Relaxed structures from a DFT study of these cases:
- Fe on Ga's site with added H near the interface of amorphous Al2O3 on amorphous InGaZnO4
- Fe on Ga's site near the interface of amorphous Al2O3 on amorphous InGaZnO4

They can include metastable forms and reference structures, such as a clean host or a free molecule. Learned potentials proposed many of the starting structures, and made any amorphous part.

A periodic cell (Al52FeGa19HIn20O158Zn20, charge +3, net moment 3 μB), relaxed in r2SCAN:
271
Lattice="11 0 0 0 11 0 0 0 25.6374" pbc="T T T"
Ga 8.268 3.733 0.097
O 7.579 9.473 0.205
O 0.273 9.902 0.221
In 2.608 3.982 0.49
Zn 6.826 0.15 0.735
Zn 3.498 0.565 0.672
O 5.727 7.201 0.657
In 9.415 9.092 1.037
Ga 5.703 5.316 1.078
In 3.61 7.55 1.072
O 1.421 7.73 1.126
O 5.809 3.226 1.161
O 9 5.212 1.166
In 0.018 6.148 1.198
O 3.854 5.413 1.327
Zn 0.098 2.885 1.595
O 9.135 3.012 1.619
O 3.336 9.851 1.621
O 0.269 0.969 1.686
O 3.01 2.214 1.659
Zn 1.461 9.647 1.815
O 0.949 4.476 2.205
O 5.784 0.299 2.401
O 9.645 7.515 2.513
O 8.764 10.599 2.461
Ga 5.825 2.142 2.578
O 6.415 5.568 2.863
Zn 8.443 5.845 3.032
Ga 10.342 0.283 3.101
O 4.321 7.732 3.087
Ga 2.862 2.05 3.469
O 0.394 9.731 3.476
In 4.258 9.911 3.519
Zn 8.902 2.904 3.571
O 1.055 6.723 3.676
O 7.226 2.089 3.767
O 4.624 2.706 3.904
Zn 5.003 4.727 3.972
Ga 1.347 4.892 3.992
Ga 10.735 7.978 3.953
In 7.365 10.933 4.138
O 2.909 0.403 4.237
Zn 2.876 7.139 4.226
O 9.409 4.583 4.283
In 6.042 7.353 4.295
O 1.665 3.041 4.411
O 10.13 1.491 4.477
O 6.01 9.415 4.518
O 3.227 5.221 4.585
O 7.944 6.899 4.989
Zn 1.57 10.189 5.031
O 2.931 8.839 5.113
Ga 5.717 2.472 5.526
O 6.207 4.264 5.533
O 8.772 10.105 5.486
Zn 0.15 2.989 5.683
O 10.66 8.15 5.75
O 6.603 0.954 5.939
O 0.87 4.963 5.926
In 8.341 5.003 5.995
O 5.078 6.848 6.134
In 2.797 4.106 6.4
In 9.771 0.593 6.49
O 4.158 2.423 6.633
In 8.679 8.263 6.564
O 0.842 10.797 6.735
Zn 0.308 6.595 6.758
In 3.865 8.315 6.904
Zn 2.745 0.965 7.029
O 9.721 2.692 7.021
O 1.521 2.581 7.207
Zn 5.727 5.428 7.319
O 4.165 10.426 7.259
O 9.42 6.342 7.405
O 1.737 7.742 7.643
In 6.385 10.835 7.639
O 7.442 4.467 7.813
O 7.067 8.829 7.784
Ga 0.834 9.366 7.925
O 8.441 0.461 8.145
O 4.025 4.583 8.095
In 8.079 2.586 8.543
Ga 4.404 2.68 8.589
O 10.138 9.122 8.646
O 6.074 1.888 8.681
In 0.222 3.092 8.785
Zn 8.562 5.543 9.041
O 4.189 8.34 9.01
O 3.327 1.162 9.076
Ga 3.894 10.249 9.149
O 5.93 6.124 9.312
O 1.98 9.807 9.398
O 10.957 1.157 9.516
Zn 2.253 7.707 9.631
In 6.306 8.155 9.615
O 9.438 3.841 9.681
O 5.701 10.367 9.793
Ga 4.426 5.278 9.896
O 1.649 3.995 10.013
In 9.381 10.96 9.995
Zn 1.667 0.608 10.086
Ga 10.006 7.979 10.139
O 8.356 7.111 10.226
O 4.448 3.468 10.393
O 0.499 6.989 10.403
Zn 6.129 1.207 10.562
O 8.063 1.512 10.586
O 3.248 6.455 10.743
Ga 2.812 3.118 11.24
O 9.776 9.415 11.332
In 0.974 5.318 11.573
O 2.18 1.474 11.693
In 9.155 2.811 11.779
Fe 4.37 7.435 11.926
O 3.474 9.164 11.909
Zn 7.886 6.359 12.014
O 5.94 8.447 11.982
O 5.226 1.175 12.231
O 5.332 6.046 12.216
O 10.91 3.664 12.311
O 8.109 4.563 12.394
Zn 5.035 10.29 12.442
O 2.739 4.381 12.567
O 10.125 1.011 12.755
Ga 0.935 1.277 13.027
O 8.37 7.814 13.249
Ga 9.828 9.066 13.152
Ga 2.225 9.129 13.289
Zn 4.361 4.732 13.444
H 2.702 6.349 13.356
O 0.539 8.29 13.448
O 3.172 7.196 13.45
O 0.506 5.669 13.647
Ga 5.973 1.986 13.667
O 7.822 2.186 13.709
Ga 6.741 8.412 13.842
O 1.604 10.776 13.87
O 5.895 3.799 13.987
Al 0.069 4.014 14.117
Al 7.759 4.078 14.06
O 6.279 10.171 14.07
O 0.99 2.51 14.33
Al 0.574 7.011 14.721
O 9.527 9.96 14.695
In 9.33 1.076 14.808
O 9.425 3.791 14.857
O 7.469 5.612 15.012
O 3.149 9.171 14.986
O 5.699 7.606 15.221
O 5.336 1.44 15.35
O 4.133 5.693 15.332
Al 3.671 7.497 15.41
Al 2.03 10.428 15.625
O 1.988 6.767 15.7
O 10.197 7.251 15.742
Al 6.196 10.924 15.677
O 3.095 3.404 15.8
Al 5.838 5.696 15.822
O 0.685 4.277 16.034
Al 1.426 2.514 16.07
Al 2.46 5.04 16.087
Al 8.607 6.51 16.101
O 7.824 0.324 16.224
Al 9.844 9.005 16.218
O 2.286 1 16.279
O 8.141 8.28 16.311
O 0.56 9.639 16.316
Al 4.614 2.754 16.391
O 10.552 1.876 16.474
Al 9.803 3.562 16.68
O 5.764 4.102 16.746
O 5.522 9.748 16.789
Al 6.508 8.232 16.948
O 8.91 5.126 17.196
O 8.075 2.792 17.257
O 6.666 6.407 17.349
O 3.956 7.668 17.306
Al 7.277 4.299 17.637
O 2.774 10.159 17.64
Al 7.894 1.139 17.787
O 2.527 5.215 17.85
O 4.316 1.938 17.907
Al 4.221 9.312 17.888
O 1.559 2.582 18.036
Al 1.038 9.591 18.027
Al 2.66 1.059 18.123
Al 2.734 6.87 18.363
O 10.15 9.098 18.381
O 10.332 3.507 18.49
O 1.377 7.96 18.543
Al 10.898 1.779 18.617
Al 1.166 4.297 18.645
O 6.481 0.519 18.658
O 9.334 0.797 18.738
O 6.74 8.505 18.721
O 0.896 0.195 18.794
O 0.126 5.74 18.863
Al 7.212 6.788 19.15
Al 9.464 5.044 19.208
Al 10.707 7.43 19.223
O 7.458 4.762 19.332
O 8.954 6.846 19.293
Al 5.115 1.51 19.458
Al 9.483 10.268 19.6
O 4.568 9.355 19.657
Al 6.394 9.975 19.813
O 3.378 0.866 19.864
O 3.468 6.743 19.96
O 1.888 4.241 20.337
O 0.462 1.902 20.422
O 5.965 2.836 20.413
O 5.96 6.412 20.361
O 8.018 10.153 20.503
Al 0.973 0.186 20.692
Al 6.148 4.65 20.782
Al 4.853 7.771 20.764
O 2.075 9.758 20.83
O 5.615 0.377 20.92
O 9.765 4.694 20.933
O 0.129 7.482 20.945
O 10.467 10.307 21.019
Al 3.752 10.46 20.963
Al 2.954 5.47 21.069
Al 1.29 2.997 21.465
O 6.204 8.804 21.483
Al 6.575 1.738 21.749
O 4.384 4.574 21.652
Al 1.669 8.165 21.748
Al 0.061 5.791 21.786
O 3.618 8.275 22.004
O 1.831 6.292 22.149
Al 7.625 9.59 22.129
O 8.238 2.309 22.248
O 7.186 4.834 22.292
Al 8.876 4.157 22.39
O 0.982 0.443 22.514
O 2.684 2.436 22.481
O 0.453 3.99 22.622
Al 10.619 10.195 22.825
O 3.869 10.939 22.764
Al 4.131 3.346 22.905
O 9.825 5.991 23.047
O 9.082 9.054 22.971
O 7.104 0.104 23.095
O 5.593 2.343 23.125
Al 2.446 0.843 23.296
O 0.769 8.826 23.262
O 5.051 6.486 23.593
Al 4.156 7.947 23.628
Al 6.588 5.77 23.68
Al 5.363 10.862 23.728
Al 8.457 1.355 23.76
Al 9.308 7.46 23.763
O 9.942 0.445 24.138
O 9.301 3.696 24.166
O 7.609 7.15 24.2
O 5.385 9.154 24.236
Al 0.083 3.948 24.309
O 4.056 3.463 24.674
O 2.851 8.081 24.771
O 2.112 0.54 24.959
Al 5.685 2.627 25.033
Al 1.059 8.389 25.001
O 6.673 4.628 25.087
O 7.515 1.954 25.182
O 1.006 5.126 25.237
Al 6.567 8.214 25.171
O 5.194 0.801 25.251
O 0.504 2.552 25.296
O 10.271 7.632 25.259
Al 0.377 0.731 25.442

A periodic cell (Al52FeGa19HIn20O158Zn20, charge +3, net moment 3 μB), relaxed in r2SCAN:
271
Lattice="11 0 0 0 11 0 0 0 25.6374" pbc="T T T"
Ga 8.274 3.744 0.097
O 7.585 9.487 0.195
O 0.276 9.909 0.216
In 2.61 3.986 0.496
Zn 3.504 0.571 0.675
O 5.729 7.21 0.653
Zn 6.844 0.161 0.752
In 9.418 9.105 1.03
Ga 5.703 5.324 1.074
In 3.612 7.561 1.068
O 1.425 7.742 1.124
O 5.804 3.234 1.159
O 9.008 5.22 1.166
In 0.025 6.159 1.21
O 3.854 5.423 1.324
Zn 0.092 2.884 1.593
O 9.134 3.018 1.616
O 3.33 9.859 1.619
O 0.265 0.971 1.685
O 3.005 2.217 1.659
Zn 1.456 9.661 1.82
O 0.949 4.469 2.199
O 5.771 0.307 2.398
O 8.745 10.626 2.437
O 9.628 7.531 2.501
Ga 5.807 2.15 2.575
O 6.407 5.576 2.855
Zn 8.432 5.86 3.024
Ga 10.324 0.292 3.098
O 4.31 7.74 3.079
Ga 2.843 2.05 3.468
O 0.372 9.739 3.469
In 4.233 9.916 3.525
Zn 8.887 2.914 3.564
O 1.024 6.721 3.64
O 7.212 2.101 3.759
O 4.604 2.712 3.896
Zn 4.979 4.739 3.949
Ga 10.717 7.985 3.945
Ga 1.313 4.895 3.986
In 7.345 10.944 4.125
O 2.873 0.401 4.231
Zn 2.851 7.135 4.192
O 9.414 4.59 4.268
In 6.031 7.364 4.284
O 1.65 3.044 4.416
O 10.116 1.501 4.473
O 5.992 9.425 4.512
O 3.198 5.224 4.555
O 7.938 6.905 4.964
Zn 1.536 10.188 5.044
O 2.884 8.828 5.088
O 8.768 10.112 5.449
Ga 5.694 2.488 5.518
O 6.186 4.279 5.508
Zn 0.13 2.992 5.678
O 10.65 8.15 5.738
O 6.574 0.964 5.92
O 0.842 4.977 5.914
In 8.358 5.021 5.98
O 5.043 6.856 6.097
In 2.769 4.107 6.364
In 9.754 0.589 6.481
In 8.67 8.273 6.541
O 4.132 2.43 6.615
Zn 0.291 6.606 6.775
O 0.814 10.79 6.755
In 3.815 8.311 6.879
Zn 2.71 0.969 7.028
O 9.719 2.687 7.028
O 1.503 2.598 7.213
Zn 5.721 5.417 7.247
O 4.085 10.432 7.228
O 9.397 6.36 7.404
In 6.344 10.85 7.61
O 1.701 7.741 7.681
O 7.041 8.843 7.72
O 7.452 4.452 7.767
O 3.992 4.606 8.042
Ga 0.823 9.373 7.973
O 8.415 0.476 8.126
In 8.066 2.598 8.544
Ga 4.369 2.696 8.564
O 10.101 9.143 8.642
O 6.053 1.959 8.669
In 0.179 3.086 8.771
Zn 8.485 5.558 9.042
O 4.154 8.331 8.96
O 3.288 1.188 9.065
Ga 3.858 10.247 9.128
O 5.965 6.1 9.219
O 1.964 9.809 9.445
In 6.278 8.154 9.534
O 10.956 1.168 9.553
O 9.422 3.867 9.706
Zn 2.279 7.666 9.682
O 5.666 10.438 9.661
Ga 4.431 5.33 9.79
O 1.51 4.104 10.043
In 9.365 10.961 9.966
Zn 1.673 0.617 10.126
Ga 9.931 7.995 10.133
O 8.325 7.093 10.238
O 4.367 3.523 10.353
O 0.446 7.02 10.397
Zn 6.084 1.21 10.518
O 8.04 1.503 10.572
O 3.349 6.444 10.782
Ga 2.719 3.21 11.161
O 9.788 9.439 11.324
In 0.51 5.316 11.528
O 6.009 8.496 11.616
O 2.159 1.581 11.7
In 9.068 2.786 11.817
H 2.982 5.383 11.88
O 3.578 9.254 11.912
Zn 7.569 6.426 12.045
Fe 4.492 7.571 12.077
O 5.302 1.104 12.241
O 10.871 3.56 12.355
O 8.162 4.629 12.424
O 5.539 6.179 12.38
Zn 5.303 10.198 12.435
O 2.804 4.578 12.47
O 10.118 0.98 12.812
Ga 0.931 1.279 13.038
Ga 9.895 9.072 13.132
O 8.424 7.82 13.25
Ga 2.351 9.09 13.31
O 0.6 8.298 13.448
Zn 4.431 4.969 13.523
O 3.387 7.299 13.47
O 0.321 5.655 13.626
Ga 5.953 2.016 13.653
O 7.812 2.198 13.701
O 1.633 10.765 13.827
O 5.886 3.818 13.985
Al 7.753 4.104 14.062
Al 0.034 3.992 14.165
O 6.374 10.1 14.155
O 1.039 2.533 14.328
Ga 7.171 8.469 14.383
Al 0.582 6.995 14.68
O 9.498 9.918 14.71
In 9.311 1.065 14.821
O 9.399 3.759 14.902
O 7.486 5.619 15.058
O 3.175 9.22 15.065
O 5.341 1.452 15.347
Al 3.705 7.515 15.346
O 5.742 7.599 15.348
O 4.167 5.705 15.396
O 2.008 6.763 15.636
Al 2.022 10.467 15.577
Al 6.185 10.944 15.715
O 3.109 3.422 15.806
O 10.22 7.268 15.779
Al 5.863 5.721 15.894
O 0.693 4.285 16.028
Al 1.448 2.527 16.076
Al 2.478 5.062 16.081
Al 8.659 6.467 16.128
O 7.827 0.331 16.249
O 8.075 8.278 16.206
Al 9.896 9.018 16.25
O 2.305 1.01 16.281
O 0.58 9.684 16.314
Al 4.63 2.772 16.393
O 10.566 1.869 16.478
Al 9.794 3.532 16.712
O 5.785 4.109 16.778
O 5.545 9.767 16.849
Al 6.456 8.198 17.034
O 8.937 5.112 17.235
O 8.082 2.795 17.299
O 3.979 7.683 17.328
O 6.716 6.388 17.425
Al 7.288 4.305 17.684
O 2.784 10.199 17.701
Al 7.902 1.143 17.816
O 2.534 5.234 17.845
O 4.337 1.947 17.908
Al 4.211 9.331 17.9
O 1.577 2.585 18.041
Al 1.07 9.615 18.02
Al 2.685 1.071 18.126
O 10.128 9.098 18.328
Al 2.753 6.884 18.369
O 10.353 3.5 18.506
O 1.383 7.974 18.525
Al 10.914 1.778 18.637
Al 1.191 4.3 18.649
O 6.492 0.527 18.681
O 0.881 0.194 18.811
O 9.346 0.801 18.753
O 6.799 8.504 18.759
O 0.148 5.738 18.864
Al 9.495 5.037 19.226
Al 7.249 6.781 19.207
Al 10.735 7.426 19.219
O 8.99 6.847 19.307
O 7.489 4.763 19.378
Al 5.125 1.52 19.468
Al 9.495 10.265 19.596
O 4.593 9.358 19.666
Al 6.409 9.983 19.832
O 3.392 0.885 19.873
O 3.477 6.751 19.97
O 1.907 4.245 20.342
O 0.477 1.905 20.436
O 5.976 2.841 20.423
O 5.971 6.414 20.386
O 8.035 10.168 20.516
Al 0.984 0.185 20.699
Al 6.156 4.649 20.807
Al 4.865 7.779 20.778
O 2.095 9.765 20.831
O 5.622 0.381 20.933
O 9.793 4.692 20.946
O 0.158 7.484 20.939
O 10.486 10.287 21.013
Al 3.769 10.474 20.968
Al 2.967 5.476 21.08
Al 1.304 3.005 21.473
O 6.223 8.809 21.492
O 4.394 4.575 21.661
Al 6.586 1.741 21.76
Al 0.082 5.797 21.799
Al 1.688 8.173 21.754
O 3.631 8.283 22.01
Al 7.638 9.602 22.141
O 1.848 6.3 22.16
O 8.248 2.317 22.253
O 7.199 4.841 22.305
Al 8.887 4.167 22.399
O 0.988 0.439 22.518
O 2.693 2.435 22.485
O 0.479 4.004 22.633
Al 10.627 10.194 22.827
O 3.877 10.944 22.77
Al 4.136 3.347 22.914
O 9.831 6.001 23.044
O 9.093 9.059 22.976
O 7.112 0.115 23.101
O 5.6 2.348 23.131
Al 2.452 0.843 23.301
O 0.778 8.827 23.261
O 5.058 6.491 23.589
Al 4.164 7.952 23.634
Al 6.596 5.779 23.688
Al 5.37 10.869 23.737
Al 8.465 1.364 23.766
Al 9.315 7.465 23.769
O 9.948 0.451 24.137
O 9.313 3.705 24.169
O 7.616 7.16 24.203
O 5.391 9.161 24.237
Al 0.094 3.956 24.317
O 4.059 3.468 24.678
O 2.856 8.087 24.769
O 2.117 0.544 24.962
Al 5.688 2.629 25.039
Al 1.064 8.394 25.003
O 6.681 4.64 25.091
O 7.521 1.965 25.184
O 1.012 5.138 25.242
Al 6.573 8.224 25.174
O 5.202 0.807 25.257
O 0.513 2.557 25.296
O 10.278 7.637 25.259
Al 0.383 0.737 25.442

A periodic cell (Al52FeGa19HIn20O158Zn20, charge +2, net moment 4 μB), relaxed in r2SCAN:
271
Lattice="11 0 0 0 11 0 0 0 25.6374" pbc="T T T"
O 7.57 9.498 0.222
O 0.276 9.932 0.238
Ga 8.305 3.762 0.299
In 2.581 3.959 0.494
Zn 6.951 0.27 0.691
Zn 3.548 0.553 0.67
O 5.708 7.202 0.661
In 9.409 9.112 1.034
Ga 5.697 5.314 1.061
O 8.981 5.331 1.097
In 10.953 6.16 1.148
In 3.582 7.529 1.073
O 1.397 7.737 1.135
O 5.846 3.242 1.171
O 3.844 5.396 1.333
O 9.08 2.666 1.602
Zn 10.982 2.911 1.622
O 3.326 9.858 1.634
O 0.412 0.988 1.744
O 3.093 2.207 1.66
Zn 1.45 9.661 1.838
O 0.928 4.483 2.174
O 5.819 0.31 2.376
O 9.622 7.57 2.52
O 8.771 10.637 2.451
Ga 5.762 2.144 2.572
O 6.391 5.572 2.86
Zn 8.445 5.841 2.934
Ga 10.342 0.34 3.073
O 4.283 7.733 3.086
Ga 2.821 2.034 3.447
Zn 8.818 2.913 3.479
O 0.37 9.76 3.49
In 4.241 9.914 3.524
O 1.013 6.736 3.696
O 7.125 2.146 3.839
O 4.571 2.723 3.904
Zn 4.958 4.73 3.929
Ga 1.307 4.903 3.956
Ga 10.705 8.01 3.954
In 7.339 10.949 4.103
Zn 2.835 7.147 4.217
O 2.9 0.411 4.279
O 9.374 4.558 4.26
In 6.02 7.349 4.258
O 1.635 3.046 4.382
O 10.092 1.505 4.491
O 5.997 9.411 4.493
O 3.187 5.229 4.558
O 7.92 6.918 4.962
Zn 1.537 10.189 5.037
O 2.893 8.835 5.123
Ga 5.728 2.474 5.479
O 6.158 4.292 5.535
O 8.733 10.105 5.456
Zn 0.07 3.01 5.615
O 10.639 8.169 5.759
O 6.551 0.925 5.932
O 0.821 4.945 5.906
In 8.285 5.027 5.94
O 5.06 6.86 6.111
In 2.762 4.062 6.32
In 9.744 0.58 6.458
In 8.63 8.275 6.527
O 4.154 2.415 6.612
Zn 0.262 6.582 6.73
O 0.799 10.776 6.75
In 3.818 8.282 6.906
Zn 2.749 0.941 6.967
O 1.503 2.544 7.146
O 9.716 2.675 7.065
Zn 5.68 5.404 7.273
O 4.108 10.399 7.251
O 9.36 6.366 7.362
In 6.328 10.833 7.629
O 1.687 7.699 7.681
O 7.442 4.444 7.79
O 7.045 8.841 7.794
Ga 0.801 9.334 7.925
O 3.946 4.589 8.037
O 8.396 0.485 8.105
In 8.075 2.613 8.554
Ga 4.347 2.679 8.56
O 10.073 9.142 8.611
O 6.043 1.944 8.681
In 0.214 3.06 8.703
O 3.273 1.151 9.046
Zn 8.495 5.591 8.983
O 4.138 8.32 9.005
Ga 3.827 10.222 9.141
O 5.884 6.099 9.251
O 1.917 9.777 9.423
O 10.922 1.191 9.579
In 6.245 8.145 9.603
O 9.575 4.044 9.717
Zn 2.18 7.61 9.683
O 5.641 10.398 9.743
Ga 4.34 5.307 9.802
In 9.354 10.934 9.898
Zn 1.645 0.601 10.09
O 1.494 4.061 10.051
Ga 9.86 7.994 10.091
O 8.238 7.095 10.223
O 4.308 3.5 10.349
O 0.305 6.931 10.317
Zn 6.068 1.226 10.514
O 8.044 1.531 10.517
O 3.267 6.435 10.782
Ga 2.671 3.19 11.207
In 0.045 5.112 11.26
O 9.687 9.421 11.285
O 2.161 1.514 11.689
In 9.057 2.577 11.943
O 5.972 8.539 11.888
O 3.484 9.207 11.872
Zn 7.587 6.298 12.004
Fe 4.385 7.51 12.025
O 5.245 1.191 12.214
H 2.695 5.282 12.183
O 10.879 3.37 12.32
O 5.505 6.157 12.31
O 8.244 4.549 12.4
Zn 5.057 10.312 12.403
O 2.826 4.416 12.624
O 10.118 0.848 12.838
Ga 0.933 1.214 13.032
Ga 9.818 9.024 13.095
O 8.35 7.771 13.205
O 0.556 8.258 13.336
Ga 2.284 9.06 13.31
O 0.274 5.566 13.413
Zn 4.48 4.918 13.506
O 3.342 7.253 13.45
Ga 5.956 1.985 13.671
O 7.824 2.123 13.723
Ga 6.747 8.416 13.801
O 5.948 3.793 13.929
O 1.629 10.726 13.868
Al 0.069 3.938 14.099
Al 7.787 4.073 14.059
O 6.273 10.17 14.065
O 1.04 2.464 14.32
Al 0.584 6.882 14.486
O 9.521 9.876 14.669
In 9.348 0.989 14.87
O 9.426 3.721 14.859
O 7.494 5.584 15.025
O 3.156 9.168 15.037
O 5.78 7.606 15.236
Al 3.674 7.469 15.334
O 5.345 1.439 15.357
O 4.189 5.684 15.368
O 1.981 6.684 15.505
O 10.259 7.185 15.595
Al 2.03 10.41 15.64
Al 6.19 10.909 15.679
O 3.119 3.393 15.795
O 0.698 4.264 15.948
Al 5.88 5.721 15.875
Al 2.469 5.028 16.044
Al 8.695 6.462 16.043
Al 1.456 2.501 16.064
Al 9.914 8.911 16.128
O 7.824 0.294 16.233
O 2.303 0.984 16.286
O 0.552 9.635 16.345
Al 4.63 2.751 16.412
O 8.246 8.201 16.374
O 10.574 1.853 16.476
Al 9.802 3.527 16.681
O 5.799 4.084 16.742
O 5.551 9.718 16.794
Al 6.584 8.223 16.953
O 8.934 5.111 17.185
O 8.096 2.77 17.258
O 3.918 7.639 17.263
O 6.657 6.394 17.392
Al 7.302 4.284 17.647
O 2.779 10.146 17.656
Al 7.904 1.119 17.801
O 2.498 5.22 17.807
O 4.327 1.936 17.925
Al 4.221 9.271 17.86
O 1.571 2.588 18.022
Al 2.669 1.044 18.133
Al 1.037 9.577 18.064
Al 2.746 6.853 18.365
O 10.349 3.502 18.481
O 10.202 9.083 18.484
O 6.487 0.51 18.65
Al 10.915 1.772 18.625
O 1.394 7.938 18.554
O 9.353 0.785 18.74
Al 1.178 4.293 18.659
O 6.781 8.501 18.724
O 0.916 0.201 18.8
O 0.138 5.735 18.883
Al 9.479 5.038 19.221
Al 7.227 6.779 19.164
O 7.492 4.729 19.341
O 8.967 6.827 19.317
Al 10.717 7.427 19.264
Al 5.131 1.503 19.48
O 4.57 9.318 19.635
Al 9.493 10.269 19.637
Al 6.397 9.956 19.812
O 3.36 0.871 19.873
O 3.484 6.715 19.954
O 1.907 4.234 20.343
O 0.477 1.913 20.419
O 5.971 6.381 20.357
O 6.003 2.794 20.454
O 8.015 10.174 20.514
Al 0.999 0.195 20.7
Al 6.166 4.615 20.802
Al 4.867 7.751 20.762
O 2.086 9.752 20.835
O 5.579 0.341 20.886
O 9.791 4.703 20.944
O 0.124 7.477 20.991
Al 3.776 10.46 20.954
Al 2.967 5.465 21.082
O 10.477 10.345 21.052
Al 1.31 2.99 21.478
O 6.223 8.775 21.462
O 4.398 4.569 21.648
Al 6.611 1.655 21.826
Al 0.07 5.785 21.818
Al 1.675 8.176 21.772
O 3.627 8.247 22.007
Al 7.608 9.62 22.147
O 8.276 2.344 22.25
O 1.838 6.284 22.161
O 7.203 4.856 22.306
Al 8.884 4.192 22.392
O 1.009 0.478 22.513
O 2.706 2.453 22.496
O 0.456 3.977 22.634
O 3.877 10.931 22.763
Al 4.153 3.364 22.924
Al 10.622 10.247 22.855
O 7.002 0.107 23.015
O 9.081 9.085 22.989
O 5.618 2.39 23.133
O 9.8 5.944 23.092
Al 2.476 0.852 23.302
O 0.783 8.869 23.27
O 5.038 6.451 23.605
Al 4.156 7.921 23.639
Al 6.593 5.77 23.707
Al 9.292 7.468 23.762
Al 5.36 10.841 23.75
Al 8.711 1.724 23.871
O 10.014 0.542 24.179
O 9.325 3.548 24.206
O 7.593 7.177 24.196
Al 0.112 3.95 24.328
O 5.37 9.134 24.251
O 4.068 3.481 24.691
O 2.841 8.07 24.773
O 2.149 0.54 24.963
Al 5.721 2.649 25.024
Al 1.054 8.414 25.01
O 6.704 4.622 25.098
O 5.206 0.817 25.245
O 7.51 1.965 25.182
O 1.009 5.165 25.211
O 10.28 7.677 25.227
Al 6.566 8.232 25.201
O 0.599 2.593 25.346
Al 0.445 0.761 25.497
